Relaxed structures from a DFT study of HCHO adsorbed on bare Ge(100), with buckled dimers (p(2×2))

They can include metastable forms and reference structures, such as a clean host or a free molecule. Learned potentials proposed many of the starting structures, and made any amorphous part.

A slab (CGe56H18O), relaxed in r2SCAN+rVV10 with the first 32 atoms held:
76
Lattice="11.3135 0 0 0 11.3135 0 0 0 27" pbc="T T F"
H 3.683 0.842 5.007
H 9.322 0.855 5
H 4.815 1.974 5.007
H 10.459 1.992 5
H 0.855 3.665 5
H 6.498 3.683 5.007
H 1.992 4.802 5
H 7.63 4.815 5.007
H 3.665 6.511 5
H 9.34 6.498 5.007
H 4.802 7.649 5
H 10.472 7.63 5.007
H 0.842 9.34 5.007
H 6.511 9.322 5
H 1.974 10.472 5.007
H 7.649 10.459 5
Ge 2.828 0 5.938
Ge 8.485 0 5.938
Ge 0 2.828 5.938
Ge 5.657 2.828 5.938
Ge 2.828 5.657 5.938
Ge 8.485 5.657 5.938
Ge 0 8.485 5.938
Ge 5.657 8.485 5.938
Ge 1.414 1.414 7.353
Ge 7.071 1.414 7.353
Ge 4.243 4.243 7.353
Ge 9.899 4.243 7.353
Ge 1.414 7.071 7.353
Ge 7.071 7.071 7.353
Ge 4.243 9.899 7.353
Ge 9.899 9.899 7.353
Ge 11.305 0.009 8.77
Ge 8.532 2.782 8.763
Ge 2.791 2.863 8.755
Ge 0.007 5.65 8.754
Ge 5.649 5.665 8.763
Ge 2.858 8.456 8.765
Ge 8.45 8.523 8.755
Ge 5.664 11.307 8.754
Ge 4.219 1.425 10.086
Ge 7.095 4.219 10.085
Ge 9.888 7.093 10.085
Ge 1.43 9.884 10.115
Ge 1.386 4.252 10.236
Ge 7.061 9.928 10.237
Ge 9.918 1.395 10.276
Ge 4.255 7.06 10.252
Ge 2.807 0.04 11.49
Ge 5.649 2.83 11.466
Ge 8.484 5.664 11.466
Ge 11.273 8.507 11.487
Ge 0.01 2.843 11.722
Ge 2.832 5.631 11.682
Ge 5.682 8.482 11.684
Ge 8.471 11.304 11.722
Ge 1.358 7.091 13.024
Ge 4.221 9.954 13.03
Ge 1.547 1.456 13.068
Ge 7.113 1.583 13.057
Ge 4.208 4.096 13.056
Ge 9.73 4.2 13.058
Ge 7.219 7.107 13.056
Ge 9.859 9.766 13.066
Ge 6.347 4.968 13.838
Ge 4.962 0.795 13.868
Ge 10.518 6.351 13.869
Ge 2.147 9.162 14.083
Ge 0.418 10.895 14.166
Ge 3.228 2.434 14.679
Ge 8.038 3.275 14.674
Ge 8.882 8.087 14.679
O 1.948 9.347 15.899
C 0.955 10.352 16.07
H 0.088 9.954 16.605
H 1.363 11.216 16.602

A slab (CGe56H18O), relaxed in r2SCAN+rVV10 with the first 32 atoms held:
76
Lattice="11.3135 0 0 0 11.3135 0 0 0 27" pbc="T T F"
H 3.683 0.842 5.007
H 9.322 0.855 5
H 4.815 1.974 5.007
H 10.459 1.992 5
H 0.855 3.665 5
H 6.498 3.683 5.007
H 1.992 4.802 5
H 7.63 4.815 5.007
H 3.665 6.511 5
H 9.34 6.498 5.007
H 4.802 7.649 5
H 10.472 7.63 5.007
H 0.842 9.34 5.007
H 6.511 9.322 5
H 1.974 10.472 5.007
H 7.649 10.459 5
Ge 2.828 0 5.938
Ge 8.485 0 5.938
Ge 0 2.828 5.938
Ge 5.657 2.828 5.938
Ge 2.828 5.657 5.938
Ge 8.485 5.657 5.938
Ge 0 8.485 5.938
Ge 5.657 8.485 5.938
Ge 1.414 1.414 7.353
Ge 7.071 1.414 7.353
Ge 4.243 4.243 7.353
Ge 9.899 4.243 7.353
Ge 1.414 7.071 7.353
Ge 7.071 7.071 7.353
Ge 4.243 9.899 7.353
Ge 9.899 9.899 7.353
Ge 11.263 0.017 8.748
Ge 2.785 2.895 8.75
Ge 8.518 2.786 8.77
Ge 5.663 5.632 8.77
Ge 0.015 5.657 8.767
Ge 2.873 8.432 8.755
Ge 8.474 8.524 8.764
Ge 5.67 11.305 8.759
Ge 1.396 9.877 10.022
Ge 4.247 1.487 10.052
Ge 7.086 4.187 10.14
Ge 9.908 7.099 10.124
Ge 4.264 7.015 10.244
Ge 7.083 9.918 10.241
Ge 9.888 1.389 10.282
Ge 1.391 4.276 10.268
Ge 2.759 0.063 11.296
Ge 8.489 5.666 11.487
Ge 0.091 8.479 11.536
Ge 5.698 2.748 11.563
Ge 5.7 8.442 11.634
Ge 11.297 2.839 11.701
Ge 8.446 0.002 11.776
Ge 2.874 5.613 11.752
Ge 4.156 10.003 12.666
Ge 1.568 1.462 12.986
Ge 4.191 4.002 13.11
Ge 9.742 4.202 13.065
Ge 7.191 7.066 13.075
Ge 9.839 9.709 13.07
Ge 7.009 1.45 13.228
Ge 1.508 7.155 13.166
Ge 6.327 4.902 13.847
Ge 0.614 10.701 13.787
Ge 10.614 6.334 13.899
Ge 4.88 0.446 14.181
Ge 2.538 9.177 14.275
Ge 3.183 2.327 14.716
Ge 8.035 3.259 14.688
Ge 8.902 8.017 14.684
O 4.803 10.538 15.623
C 3.609 9.962 15.966
H 2.871 10.671 16.363
H 3.772 9.133 16.657
